Relaxed structures from a DFT study of the etch step CF4(g) → CF3 (on 1 O) + F (on 1 Ga and 1 Zn) (CF4 breaking its C-F bond) on bare amorphous InGaZnO4

They can include metastable forms, forms that only their symmetry keeps from distorting, and reference structures, such as a clean host or a free molecule. Many lattices were held, and may come from another functional. Learned potentials proposed many of the starting structures, and made any amorphous part.

A slab (1 C, 4 F, 12 Ga, 6 H, 12 In, 51 O and 12 Zn atoms), relaxed in r2SCAN+rVV10 with the first 49 atoms held:
98
Lattice="10.829 0 0 0.3179 10.7511 0 0 0 27.5" pbc="T T F"
H 6.159 1.301 6.038
H 9.985 6.903 6
O 6.706 1.677 6.732
H 1.831 8.44 6.737
O 10.09 6.826 6.95
O 8.868 9.608 7.05
H 6.772 5.285 7.134
O 2.513 8.651 7.381
H 3.297 10.146 7.561
Zn 3.717 7.121 7.902
Zn 6.086 3.032 8.03
O 6.423 4.947 7.963
O 2.601 5.678 8.016
In 7.698 0.346 8.124
Zn 0.766 6.134 8.088
Ga 9.493 8.29 8.071
O 3.888 10.652 8.162
O 5.386 7.717 8.442
O 4.489 2.702 9.114
O 0.259 7.92 9.051
O 1.716 3.176 9.243
Zn 1.709 9.127 9.236
Ga 4.83 9.322 9.173
O 7.258 2.042 9.269
In 2.622 1.39 9.402
H 9.552 5.044 9.396
O 10.501 5.272 9.447
O 6.345 10.305 9.376
O 8.415 7.617 9.45
In 3.377 4.463 9.578
In 6.727 6.307 9.645
O 9.246 10.389 9.787
O 0.994 0.127 9.881
O 3.435 8.629 10.243
In 5.629 1.426 10.6
O 8.09 4.944 10.619
O 4.987 5.459 10.582
Ga 10.218 0.599 10.681
O 9.913 2.411 10.734
Zn 8.079 2.971 10.749
In 10.23 7.105 10.838
In 7.68 9.351 10.783
In 0.573 3.853 10.89
O 3.678 0.929 11.12
O 2.184 5.177 11.183
Zn 4.381 7.154 11.381
O 6.287 7.765 11.385
O 6.467 2.804 11.964
Zn 2.419 8.977 11.968
O 6.561 0.064 12.011
O 0.613 8.418 11.978
O 10.437 5.525 12.201
O 8.83 8.29 12.19
Zn 5.685 4.554 12.297
O 1.51 2.477 12.428
Ga 8.694 4.999 12.43
O 9.988 0.298 12.541
Ga 2.926 1.266 12.806
O 3.229 7.312 12.919
Ga 7.119 7.519 13.127
Ga 10.219 9.251 13.08
In 2.354 5.389 13.235
O 7.145 5.661 13.173
O 9.02 3.413 13.316
O 2.871 10.254 13.3
O 4.255 4.575 13.615
In 6.397 1.184 13.678
In 10.669 2.051 13.651
O 4.35 1.687 13.914
O 5.784 8.391 14.25
Zn 3.89 8.481 14.356
O 8.357 7.83 14.571
O 1.204 4.711 14.832
O 6.538 2.899 14.947
Ga 4.692 3.295 14.873
O 10.693 9.586 14.869
O 1.386 1.503 15.037
Zn 1.887 10.409 15.023
Ga 8.28 3.393 15.055
O 7.469 10.641 15.229
O 9.401 1.953 15.412
Zn 9.027 0.115 15.475
Ga 7.033 8.888 15.54
O 2.523 8.736 15.69
O 8.854 4.959 15.865
Zn 0.83 8.052 15.851
Ga 8.591 6.821 16.126
Ga 10.75 5.046 16.201
In 1.955 3.079 16.267
O 3.909 3.331 16.472
O 10.448 6.86 16.525
O 7.415 7.888 17.026
O 0.493 3.857 17.401
F 9.746 10.049 17.659
F 7.805 10.709 18.383
C 8.99 10.296 18.775
F 9.28 0.484 19.467
F 8.906 9.19 19.467

A slab (1 C, 4 F, 12 Ga, 6 H, 12 In, 51 O and 12 Zn atoms), relaxed in r2SCAN+rVV10 with the first 49 atoms held:
98
Lattice="10.829 0 0 0.3179 10.7511 0 0 0 27.5" pbc="T T F"
H 6.159 1.301 6.038
H 9.985 6.903 6
O 6.706 1.677 6.732
H 1.831 8.44 6.737
O 10.09 6.826 6.95
O 8.868 9.608 7.05
H 6.772 5.285 7.134
O 2.513 8.651 7.381
H 3.297 10.146 7.561
Zn 3.717 7.121 7.902
Zn 6.086 3.032 8.03
O 6.423 4.947 7.963
O 2.601 5.678 8.016
In 7.698 0.346 8.124
Zn 0.766 6.134 8.088
Ga 9.493 8.29 8.071
O 3.888 10.652 8.162
O 5.386 7.717 8.442
O 4.489 2.702 9.114
O 0.259 7.92 9.051
O 1.716 3.176 9.243
Zn 1.709 9.127 9.236
Ga 4.83 9.322 9.173
O 7.258 2.042 9.269
In 2.622 1.39 9.402
H 9.552 5.044 9.396
O 10.501 5.272 9.447
O 6.345 10.305 9.376
O 8.415 7.617 9.45
In 3.377 4.463 9.578
In 6.727 6.307 9.645
O 9.246 10.389 9.787
O 0.994 0.127 9.881
O 3.435 8.629 10.243
In 5.629 1.426 10.6
O 8.09 4.944 10.619
O 4.987 5.459 10.582
Ga 10.218 0.599 10.681
O 9.913 2.411 10.734
Zn 8.079 2.971 10.749
In 10.23 7.105 10.838
In 7.68 9.351 10.783
In 0.573 3.853 10.89
O 3.678 0.929 11.12
O 2.184 5.177 11.183
Zn 4.381 7.154 11.381
O 6.287 7.765 11.385
O 6.467 2.804 11.964
Zn 2.419 8.977 11.968
O 6.539 0.063 11.973
O 0.604 8.424 11.968
O 10.433 5.526 12.205
O 8.807 8.301 12.243
Zn 5.706 4.569 12.301
O 1.502 2.471 12.429
Ga 8.704 4.968 12.439
O 9.999 0.296 12.529
Ga 2.925 1.268 12.81
O 3.245 7.318 12.927
Ga 7.118 7.53 13.137
Ga 10.228 9.271 13.089
In 2.379 5.383 13.238
O 7.178 5.672 13.192
O 9.043 3.375 13.326
O 2.905 10.243 13.295
In 6.384 1.233 13.613
O 4.293 4.618 13.629
In 10.688 1.995 13.673
O 4.346 1.738 13.897
O 5.846 8.392 14.331
Zn 3.937 8.455 14.378
O 8.366 7.798 14.644
O 1.262 4.676 14.845
O 6.558 2.926 14.932
Ga 4.724 3.326 14.879
O 10.73 9.575 14.862
O 1.446 1.466 15.024
Zn 1.921 10.364 15.02
O 7.503 10.705 15.019
Ga 8.319 3.288 15.069
O 9.453 1.879 15.443
Ga 7.179 8.991 15.525
Zn 9.026 0.054 15.691
O 2.537 8.682 15.685
Zn 0.808 8.043 15.828
O 8.942 4.829 15.884
Ga 8.674 6.646 16.003
Ga 10.842 4.973 16.238
In 2.028 3.012 16.274
O 3.968 3.339 16.489
O 10.465 6.792 16.515
O 7.045 7.255 16.806
F 8.56 9.382 16.888
O 0.589 3.796 17.437
C 6.778 7.275 18.122
F 5.953 6.284 18.47
F 6.191 8.437 18.455
F 7.901 7.143 18.854

A slab (1 C, 4 F, 12 Ga, 6 H, 12 In, 51 O and 12 Zn atoms), relaxed in r2SCAN+rVV10 with the first 49 atoms held:
98
Lattice="10.829 0 0 0.3179 10.7511 0 0 0 27.5" pbc="T T F"
H 6.159 1.301 6.038
H 9.985 6.903 6
O 6.706 1.677 6.732
H 1.831 8.44 6.737
O 10.09 6.826 6.95
O 8.868 9.608 7.05
H 6.772 5.285 7.134
O 2.513 8.651 7.381
H 3.297 10.146 7.561
Zn 3.717 7.121 7.902
Zn 6.086 3.032 8.03
O 6.423 4.947 7.963
O 2.601 5.678 8.016
In 7.698 0.346 8.124
Zn 0.766 6.134 8.088
Ga 9.493 8.29 8.071
O 3.888 10.652 8.162
O 5.386 7.717 8.442
O 4.489 2.702 9.114
O 0.259 7.92 9.051
O 1.716 3.176 9.243
Zn 1.709 9.127 9.236
Ga 4.83 9.322 9.173
O 7.258 2.042 9.269
In 2.622 1.39 9.402
H 9.552 5.044 9.396
O 10.501 5.272 9.447
O 6.345 10.305 9.376
O 8.415 7.617 9.45
In 3.377 4.463 9.578
In 6.727 6.307 9.645
O 9.246 10.389 9.787
O 0.994 0.127 9.881
O 3.435 8.629 10.243
In 5.629 1.426 10.6
O 8.09 4.944 10.619
O 4.987 5.459 10.582
Ga 10.218 0.599 10.681
O 9.913 2.411 10.734
Zn 8.079 2.971 10.749
In 10.23 7.105 10.838
In 7.68 9.351 10.783
In 0.573 3.853 10.89
O 3.678 0.929 11.12
O 2.184 5.177 11.183
Zn 4.381 7.154 11.381
O 6.287 7.765 11.385
O 6.467 2.804 11.964
Zn 2.419 8.977 11.968
O 6.562 0.063 12.011
O 0.616 8.409 11.989
O 10.436 5.524 12.2
O 8.835 8.29 12.185
Zn 5.686 4.554 12.297
O 1.515 2.476 12.41
Ga 8.694 4.999 12.429
O 9.991 0.291 12.545
Ga 2.929 1.268 12.807
O 3.235 7.318 12.923
Ga 7.122 7.521 13.126
Ga 10.22 9.242 13.087
In 2.365 5.395 13.233
O 7.146 5.662 13.173
O 9.019 3.409 13.31
O 2.88 10.252 13.299
In 10.677 2.061 13.635
O 4.264 4.582 13.623
In 6.403 1.183 13.677
O 4.36 1.695 13.901
O 5.793 8.404 14.241
Zn 3.901 8.503 14.349
O 8.367 7.838 14.563
O 1.214 4.704 14.822
Ga 4.703 3.295 14.872
O 10.702 9.581 14.883
O 1.398 1.507 15.003
O 6.548 2.893 14.952
Zn 1.892 10.412 15.022
Ga 8.288 3.391 15.054
O 7.494 10.64 15.225
Zn 9.043 0.123 15.427
O 9.419 1.956 15.407
Ga 7.035 8.889 15.541
O 2.536 8.742 15.692
O 8.865 4.959 15.852
Zn 0.859 8.033 15.852
Ga 8.603 6.822 16.113
Ga 10.76 5.037 16.19
In 1.965 3.063 16.258
O 3.922 3.291 16.472
O 10.462 6.853 16.51
F 4.818 10.591 16.489
O 7.409 7.869 17.012
O 0.504 3.847 17.388
F 2.784 0.505 17.642
C 4.334 10.734 17.729
F 4.266 9.557 18.309
F 4.79 0.791 18.412

A slab (1 C, 4 F, 12 Ga, 6 H, 12 In, 51 O and 12 Zn atoms), relaxed in r2SCAN+rVV10 with the first 49 atoms held:
98
Lattice="10.829 0 0 0.3179 10.7511 0 0 0 27.5" pbc="T T F"
H 6.159 1.301 6.038
H 9.985 6.903 6
O 6.706 1.677 6.732
H 1.831 8.44 6.737
O 10.09 6.826 6.95
O 8.868 9.608 7.05
H 6.772 5.285 7.134
O 2.513 8.651 7.381
H 3.297 10.146 7.561
Zn 3.717 7.121 7.902
Zn 6.086 3.032 8.03
O 6.423 4.947 7.963
O 2.601 5.678 8.016
In 7.698 0.346 8.124
Zn 0.766 6.134 8.088
Ga 9.493 8.29 8.071
O 3.888 10.652 8.162
O 5.386 7.717 8.442
O 4.489 2.702 9.114
O 0.259 7.92 9.051
O 1.716 3.176 9.243
Zn 1.709 9.127 9.236
Ga 4.83 9.322 9.173
O 7.258 2.042 9.269
In 2.622 1.39 9.402
H 9.552 5.044 9.396
O 10.501 5.272 9.447
O 6.345 10.305 9.376
O 8.415 7.617 9.45
In 3.377 4.463 9.578
In 6.727 6.307 9.645
O 9.246 10.389 9.787
O 0.994 0.127 9.881
O 3.435 8.629 10.243
In 5.629 1.426 10.6
O 8.09 4.944 10.619
O 4.987 5.459 10.582
Ga 10.218 0.599 10.681
O 9.913 2.411 10.734
Zn 8.079 2.971 10.749
In 10.23 7.105 10.838
In 7.68 9.351 10.783
In 0.573 3.853 10.89
O 3.678 0.929 11.12
O 2.184 5.177 11.183
Zn 4.381 7.154 11.381
O 6.287 7.765 11.385
O 6.467 2.804 11.964
Zn 2.419 8.977 11.968
O 6.565 0.065 12.01
O 0.615 8.409 11.993
O 10.436 5.523 12.199
O 8.833 8.288 12.182
Zn 5.689 4.557 12.298
O 1.514 2.471 12.407
Ga 8.694 5 12.429
O 9.989 0.29 12.546
Ga 2.928 1.265 12.809
O 3.237 7.317 12.924
Ga 7.125 7.523 13.126
Ga 10.215 9.24 13.092
In 2.366 5.394 13.234
O 7.148 5.665 13.175
O 9.016 3.408 13.309
O 2.888 10.247 13.302
In 10.677 2.061 13.633
O 4.265 4.581 13.623
In 6.403 1.19 13.673
O 4.359 1.695 13.901
O 5.798 8.407 14.241
Zn 3.904 8.506 14.348
O 8.376 7.843 14.561
O 1.214 4.701 14.822
Ga 4.699 3.293 14.874
O 10.698 9.586 14.887
O 1.401 1.504 15
O 6.546 2.897 14.951
Zn 1.89 10.409 15.022
Ga 8.288 3.396 15.053
O 7.498 10.65 15.219
Zn 9.046 0.135 15.429
O 9.425 1.967 15.411
Ga 7.044 8.899 15.535
O 2.534 8.74 15.692
O 8.865 4.964 15.851
Zn 0.854 8.038 15.858
Ga 8.603 6.828 16.114
Ga 10.76 5.039 16.191
In 1.959 3.059 16.263
O 3.917 3.287 16.474
O 10.461 6.855 16.514
F 4.799 10.584 16.457
O 7.412 7.88 17.009
O 0.501 3.85 17.391
C 4.037 0.001 17.709
F 2.798 0.51 17.653
F 4.827 0.83 18.347
F 4.317 9.587 18.317

A slab (1 C, 4 F, 12 Ga, 6 H, 12 In, 51 O and 12 Zn atoms), relaxed in r2SCAN+rVV10 with the first 49 atoms held:
98
Lattice="10.829 0 0 0.3179 10.7511 0 0 0 27.5" pbc="T T F"
H 6.159 1.301 6.038
H 9.985 6.903 6
O 6.706 1.677 6.732
H 1.831 8.44 6.737
O 10.09 6.826 6.95
O 8.868 9.608 7.05
H 6.772 5.285 7.134
O 2.513 8.651 7.381
H 3.297 10.146 7.561
Zn 3.717 7.121 7.902
Zn 6.086 3.032 8.03
O 6.423 4.947 7.963
O 2.601 5.678 8.016
In 7.698 0.346 8.124
Zn 0.766 6.134 8.088
Ga 9.493 8.29 8.071
O 3.888 10.652 8.162
O 5.386 7.717 8.442
O 4.489 2.702 9.114
O 0.259 7.92 9.051
O 1.716 3.176 9.243
Zn 1.709 9.127 9.236
Ga 4.83 9.322 9.173
O 7.258 2.042 9.269
In 2.622 1.39 9.402
H 9.552 5.044 9.396
O 10.501 5.272 9.447
O 6.345 10.305 9.376
O 8.415 7.617 9.45
In 3.377 4.463 9.578
In 6.727 6.307 9.645
O 9.246 10.389 9.787
O 0.994 0.127 9.881
O 3.435 8.629 10.243
In 5.629 1.426 10.6
O 8.09 4.944 10.619
O 4.987 5.459 10.582
Ga 10.218 0.599 10.681
O 9.913 2.411 10.734
Zn 8.079 2.971 10.749
In 10.23 7.105 10.838
In 7.68 9.351 10.783
In 0.573 3.853 10.89
O 3.678 0.929 11.12
O 2.184 5.177 11.183
Zn 4.381 7.154 11.381
O 6.287 7.765 11.385
O 6.467 2.804 11.964
Zn 2.419 8.977 11.968
O 6.558 0.063 12.011
O 0.613 8.419 11.977
O 10.437 5.525 12.201
O 8.831 8.289 12.188
Zn 5.685 4.554 12.297
O 1.51 2.473 12.425
Ga 8.694 5 12.429
O 9.987 0.297 12.541
Ga 2.928 1.265 12.807
O 3.231 7.314 12.92
Ga 7.12 7.52 13.127
Ga 10.218 9.25 13.081
In 2.357 5.391 13.235
O 7.144 5.661 13.173
O 9.02 3.413 13.315
O 2.88 10.249 13.301
In 10.669 2.053 13.648
O 4.256 4.573 13.614
In 6.4 1.184 13.677
O 4.352 1.686 13.915
O 5.789 8.397 14.249
Zn 3.895 8.498 14.345
O 8.36 7.831 14.569
O 1.204 4.706 14.829
O 6.539 2.9 14.947
Ga 4.693 3.294 14.874
O 10.698 9.583 14.868
O 1.388 1.499 15.031
Zn 1.884 10.405 15.023
Ga 8.28 3.395 15.054
O 7.48 10.645 15.227
O 9.406 1.959 15.414
Zn 9.039 0.119 15.474
Ga 7.039 8.893 15.539
O 2.53 8.736 15.688
Zn 0.841 8.045 15.849
O 8.854 4.962 15.862
Ga 8.598 6.826 16.124
Ga 10.749 5.04 16.198
In 1.953 3.073 16.264
O 3.907 3.328 16.471
O 10.456 6.856 16.52
O 7.426 7.896 17.027
O 0.489 3.849 17.397
F 9.795 10.052 17.644
F 7.573 0.044 18.387
C 9.084 10.393 18.765
F 9.412 0.618 19.364
F 9.008 9.34 19.537
